Relaxed structures from a DFT study of SiHOC(CH3)(CHC(CH3)(O)) adsorbed on Ru(0001)

They can include metastable forms and reference structures, such as a clean host or a free molecule. Learned potentials proposed many of the starting structures, and made any amorphous part.

A slab (C5H8O2Ru64Si), relaxed in rev-vdW-DF2 with the first 32 atoms held:
80
Lattice="10.8425 0 0 -5.4212 9.3898 0 0 0 25" pbc="T T F"
Ru 0 1.565 6
Ru 2.711 1.565 6
Ru 5.421 1.565 6
Ru 8.132 1.565 6
Ru -1.355 3.912 6
Ru 1.355 3.912 6
Ru 4.066 3.912 6
Ru 6.777 3.912 6
Ru -2.711 6.26 6
Ru 0 6.26 6
Ru 2.711 6.26 6
Ru 5.421 6.26 6
Ru -4.066 8.607 6
Ru -1.355 8.607 6
Ru 1.355 8.607 6
Ru 4.066 8.607 6
Ru 1.355 0.783 8.138
Ru 4.066 0.783 8.138
Ru 6.777 0.783 8.138
Ru 9.487 0.783 8.138
Ru 0 3.13 8.138
Ru 2.711 3.13 8.138
Ru 5.421 3.13 8.138
Ru 8.132 3.13 8.138
Ru -1.355 5.477 8.138
Ru 1.355 5.477 8.138
Ru 4.066 5.477 8.138
Ru 6.777 5.477 8.138
Ru -2.711 7.825 8.138
Ru 0 7.825 8.138
Ru 2.711 7.825 8.138
Ru 5.421 7.825 8.138
Ru 2.725 1.587 10.249
Ru -1.353 3.907 10.247
Ru -4.061 8.589 10.242
Ru 0.012 1.571 10.266
Ru 5.438 1.56 10.277
Ru 8.13 1.574 10.273
Ru 1.362 3.904 10.268
Ru 4.082 3.91 10.276
Ru 6.778 3.91 10.277
Ru -2.708 6.252 10.277
Ru 0.002 6.257 10.27
Ru 2.719 6.251 10.267
Ru 5.427 6.264 10.261
Ru -1.347 8.602 10.267
Ru 1.361 8.601 10.271
Ru 4.074 8.591 10.271
Ru 1.437 0.752 12.33
Ru 4.072 0.783 12.323
Ru 6.755 0.794 12.327
Ru 9.475 0.783 12.327
Ru 2.727 3.104 12.328
Ru 5.437 3.094 12.327
Ru 8.112 3.159 12.338
Ru -1.361 5.462 12.331
Ru 1.313 5.456 12.342
Ru 4.086 5.47 12.35
Ru 6.807 5.487 12.327
Ru -2.702 7.822 12.327
Ru -0.037 7.834 12.321
Ru -0.018 3.152 12.389
Ru 2.696 7.807 12.378
Ru 5.414 7.88 12.403
Si 0.377 1.673 14.226
O 3.934 5.586 14.39
C 4.699 8.437 14.417
O 9.91 0.504 14.459
H 1.23 5.224 14.502
C 3.303 7.901 14.511
C 3.013 6.511 14.576
H 2.583 8.564 15.008
C 1.705 6.022 15.138
H 0.977 6.826 15.3
H -4.196 8.455 15.38
H 5.758 6.913 15.504
C 5.652 8.006 15.515
H 0.775 2.004 15.637
H 1.911 5.496 16.087
H 5.25 8.313 16.5

A slab (C5H8O2Ru64Si), relaxed in rev-vdW-DF2 with the first 32 atoms held:
80
Lattice="10.8425 0 0 -5.4212 9.3898 0 0 0 25" pbc="T T F"
Ru 0 1.565 6
Ru 2.711 1.565 6
Ru 5.421 1.565 6
Ru 8.132 1.565 6
Ru -1.355 3.912 6
Ru 1.355 3.912 6
Ru 4.066 3.912 6
Ru 6.777 3.912 6
Ru -2.711 6.26 6
Ru 0 6.26 6
Ru 2.711 6.26 6
Ru 5.421 6.26 6
Ru -4.066 8.607 6
Ru -1.355 8.607 6
Ru 1.355 8.607 6
Ru 4.066 8.607 6
Ru 1.355 0.783 8.138
Ru 4.066 0.783 8.138
Ru 6.777 0.783 8.138
Ru 9.487 0.783 8.138
Ru 0 3.13 8.138
Ru 2.711 3.13 8.138
Ru 5.421 3.13 8.138
Ru 8.132 3.13 8.138
Ru -1.355 5.477 8.138
Ru 1.355 5.477 8.138
Ru 4.066 5.477 8.138
Ru 6.777 5.477 8.138
Ru -2.711 7.825 8.138
Ru 0 7.825 8.138
Ru 2.711 7.825 8.138
Ru 5.421 7.825 8.138
Ru 2.711 1.545 10.237
Ru 4.06 3.903 10.248
Ru -4.064 8.601 10.242
Ru 0.003 1.566 10.267
Ru 5.423 1.555 10.286
Ru 8.146 1.563 10.276
Ru -1.348 3.897 10.276
Ru 1.366 3.913 10.264
Ru 6.796 3.908 10.262
Ru -2.696 6.258 10.261
Ru 0.002 6.26 10.27
Ru 2.726 6.263 10.277
Ru 5.419 6.258 10.274
Ru -1.343 8.612 10.282
Ru 1.372 8.608 10.254
Ru 4.074 8.602 10.271
Ru 1.332 0.757 12.312
Ru 6.809 0.772 12.338
Ru 9.511 0.779 12.332
Ru -0.009 3.125 12.326
Ru 8.158 3.136 12.325
Ru 5.428 3.183 12.312
Ru -1.342 5.456 12.332
Ru 1.345 5.493 12.322
Ru 6.823 5.508 12.311
Ru 2.718 7.817 12.334
Ru 5.43 7.829 12.332
Ru 4.11 0.811 12.445
Ru 2.679 3.107 12.376
Ru 4.092 5.446 12.377
Ru -2.743 7.81 12.363
Ru 0.042 7.793 12.375
O 4.611 4.089 14.088
Si -1.377 7.817 14.325
C 3.411 3.45 14.381
C 3.378 1.995 14.491
H 6.638 0.762 14.638
C 4.475 1.042 14.588
H 2.436 1.609 14.895
H 6.115 2.481 14.852
H 2.395 5.266 14.971
C 5.855 1.438 15.065
O -1.311 9.235 15.239
C 2.532 4.232 15.331
H 1.545 3.762 15.438
H -1.479 6.827 15.448
H 5.907 1.27 16.156
H 3.013 4.278 16.324

A slab (C5H8O2Ru64Si), relaxed in rev-vdW-DF2 with the first 32 atoms held:
80
Lattice="10.8425 0 0 -5.4212 9.3898 0 0 0 25" pbc="T T F"
Ru 0 1.565 6
Ru 2.711 1.565 6
Ru 5.421 1.565 6
Ru 8.132 1.565 6
Ru -1.355 3.912 6
Ru 1.355 3.912 6
Ru 4.066 3.912 6
Ru 6.777 3.912 6
Ru -2.711 6.26 6
Ru 0 6.26 6
Ru 2.711 6.26 6
Ru 5.421 6.26 6
Ru -4.066 8.607 6
Ru -1.355 8.607 6
Ru 1.355 8.607 6
Ru 4.066 8.607 6
Ru 1.355 0.783 8.138
Ru 4.066 0.783 8.138
Ru 6.777 0.783 8.138
Ru 9.487 0.783 8.138
Ru 0 3.13 8.138
Ru 2.711 3.13 8.138
Ru 5.421 3.13 8.138
Ru 8.132 3.13 8.138
Ru -1.355 5.477 8.138
Ru 1.355 5.477 8.138
Ru 4.066 5.477 8.138
Ru 6.777 5.477 8.138
Ru -2.711 7.825 8.138
Ru 0 7.825 8.138
Ru 2.711 7.825 8.138
Ru 5.421 7.825 8.138
Ru 1.377 3.918 10.236
Ru 0.003 1.567 10.277
Ru 2.707 1.561 10.274
Ru 5.415 1.569 10.25
Ru 8.139 1.572 10.251
Ru -1.37 3.905 10.263
Ru 4.074 3.914 10.283
Ru 6.783 3.903 10.259
Ru -2.705 6.252 10.267
Ru 0.007 6.256 10.279
Ru 2.717 6.261 10.277
Ru 5.429 6.255 10.282
Ru -4.069 8.607 10.275
Ru -1.345 8.602 10.264
Ru 1.357 8.603 10.259
Ru 4.08 8.6 10.253
Ru 1.386 0.753 12.35
Ru 4.028 0.778 12.318
Ru 2.725 3.127 12.33
Ru 5.38 3.134 12.324
Ru 0.035 3.183 12.335
Ru -1.35 5.491 12.335
Ru 1.35 5.461 12.325
Ru 4.066 5.473 12.327
Ru 6.781 5.479 12.331
Ru -2.704 7.821 12.332
Ru -0.024 7.8 12.326
Ru 5.471 7.79 12.335
Ru 9.476 0.7 12.433
Ru 6.74 0.803 12.359
Ru 8.158 3.126 12.419
Ru 2.749 7.855 12.355
O 3.066 9.152 14.143
Si -0.248 1.942 14.283
C 7.263 0.33 14.432
C 7.07 1.754 14.471
C 8.088 2.818 14.59
H 6.076 2.039 14.836
H 0.865 7.824 14.814
H 6.649 4.416 14.959
O 9.277 2.362 15.22
H -2.487 4.865 15.24
H 0.664 1.387 15.336
C 7.62 4.054 15.337
C 0.947 8.833 15.259
H -0.059 9.263 15.36
H 1.387 8.716 16.265
H 7.514 3.814 16.411

A slab (C5H8O2Ru64Si), relaxed in rev-vdW-DF2 with the first 32 atoms held:
80
Lattice="10.8425 0 0 -5.4212 9.3898 0 0 0 25" pbc="T T F"
Ru 0 1.565 6
Ru 2.711 1.565 6
Ru 5.421 1.565 6
Ru 8.132 1.565 6
Ru -1.355 3.912 6
Ru 1.355 3.912 6
Ru 4.066 3.912 6
Ru 6.777 3.912 6
Ru -2.711 6.26 6
Ru 0 6.26 6
Ru 2.711 6.26 6
Ru 5.421 6.26 6
Ru -4.066 8.607 6
Ru -1.355 8.607 6
Ru 1.355 8.607 6
Ru 4.066 8.607 6
Ru 1.355 0.783 8.138
Ru 4.066 0.783 8.138
Ru 6.777 0.783 8.138
Ru 9.487 0.783 8.138
Ru 0 3.13 8.138
Ru 2.711 3.13 8.138
Ru 5.421 3.13 8.138
Ru 8.132 3.13 8.138
Ru -1.355 5.477 8.138
Ru 1.355 5.477 8.138
Ru 4.066 5.477 8.138
Ru 6.777 5.477 8.138
Ru -2.711 7.825 8.138
Ru 0 7.825 8.138
Ru 2.711 7.825 8.138
Ru 5.421 7.825 8.138
Ru -1.343 3.908 10.244
Ru 1.357 8.597 10.232
Ru 4.065 8.609 10.236
Ru -0.009 1.562 10.269
Ru 2.712 1.564 10.282
Ru 5.423 1.572 10.259
Ru 8.139 1.561 10.259
Ru 1.372 3.911 10.279
Ru 4.068 3.912 10.278
Ru 6.781 3.909 10.261
Ru 5.434 6.242 10.28
Ru -2.707 6.252 10.268
Ru 0.01 6.251 10.281
Ru 2.725 6.257 10.275
Ru -4.042 8.612 10.264
Ru -1.349 8.599 10.274
Ru 1.384 0.797 12.328
Ru 4.071 0.774 12.332
Ru 6.726 0.763 12.342
Ru -0.001 3.142 12.326
Ru 2.712 3.106 12.326
Ru 5.418 3.127 12.332
Ru -1.37 5.464 12.334
Ru 1.328 5.464 12.333
Ru 6.802 5.458 12.332
Ru -2.692 7.822 12.327
Ru -0.004 7.831 12.323
Ru 5.471 7.815 12.323
Ru 9.514 0.766 12.405
Ru 8.148 3.145 12.39
Ru 4.056 5.489 12.391
Ru 2.7 7.829 12.376
H 5.178 7.83 14.212
C 4.119 8.303 14.154
Si 7.468 1.902 14.321
O 3.587 5.972 14.323
C 9.617 0.35 14.535
C 3.154 7.239 14.483
H 0.959 0.381 14.745
C 0.049 0.776 15.241
O 8.521 0.912 15.205
H 0.115 1.872 15.275
H 1.271 6.683 15.341
H 6.631 2.408 15.459
C 2.085 7.398 15.531
H 1.687 8.416 15.562
H 0.045 0.396 16.28
H 2.522 7.16 16.518

A slab (C5H8O2Ru64Si), relaxed in rev-vdW-DF2 with the first 32 atoms held:
80
Lattice="10.8425 0 0 -5.4212 9.3898 0 0 0 25" pbc="T T F"
Ru 0 1.565 6
Ru 2.711 1.565 6
Ru 5.421 1.565 6
Ru 8.132 1.565 6
Ru -1.355 3.912 6
Ru 1.355 3.912 6
Ru 4.066 3.912 6
Ru 6.777 3.912 6
Ru -2.711 6.26 6
Ru 0 6.26 6
Ru 2.711 6.26 6
Ru 5.421 6.26 6
Ru -4.066 8.607 6
Ru -1.355 8.607 6
Ru 1.355 8.607 6
Ru 4.066 8.607 6
Ru 1.355 0.783 8.138
Ru 4.066 0.783 8.138
Ru 6.777 0.783 8.138
Ru 9.487 0.783 8.138
Ru 0 3.13 8.138
Ru 2.711 3.13 8.138
Ru 5.421 3.13 8.138
Ru 8.132 3.13 8.138
Ru -1.355 5.477 8.138
Ru 1.355 5.477 8.138
Ru 4.066 5.477 8.138
Ru 6.777 5.477 8.138
Ru -2.711 7.825 8.138
Ru 0 7.825 8.138
Ru 2.711 7.825 8.138
Ru 5.421 7.825 8.138
Ru 5.425 1.552 10.239
Ru 4.067 3.92 10.247
Ru 1.356 8.596 10.236
Ru 0.011 1.566 10.276
Ru 2.719 1.556 10.273
Ru 8.143 1.557 10.262
Ru -1.35 3.919 10.286
Ru 1.354 3.901 10.286
Ru 6.786 3.912 10.27
Ru 5.426 6.248 10.256
Ru -2.698 6.254 10.251
Ru 0.006 6.264 10.287
Ru 2.71 6.255 10.256
Ru -4.055 8.598 10.272
Ru -1.337 8.599 10.287
Ru 4.068 8.597 10.286
Ru 1.365 0.774 12.328
Ru 4.056 0.788 12.327
Ru 0.016 3.137 12.329
Ru 2.72 3.118 12.329
Ru 5.339 3.108 12.327
Ru 1.355 5.424 12.323
Ru -1.347 5.486 12.338
Ru 4.076 5.469 12.324
Ru -2.706 7.814 12.333
Ru 5.463 7.793 12.324
Ru 6.785 0.849 12.388
Ru 9.528 0.777 12.35
Ru 8.161 3.128 12.365
Ru 6.803 5.52 12.398
Ru 0.013 7.843 12.382
Ru 2.736 7.81 12.363
C 8.026 0.338 14.208
Si 6.428 4.03 14.22
O 1.358 7.617 14.171
H 9.076 0.721 14.394
C 7.01 1.349 14.464
O 7.563 2.671 14.549
C 2.49 8.275 14.466
H 5.073 1.778 15.325
H 3.428 6.539 15.321
H 5.544 0.063 15.378
H 4.404 8.037 15.435
C 5.92 1.091 15.471
C 3.386 7.626 15.484
H 6.071 4.444 15.621
H 6.319 1.237 16.491
H 2.982 7.813 16.495
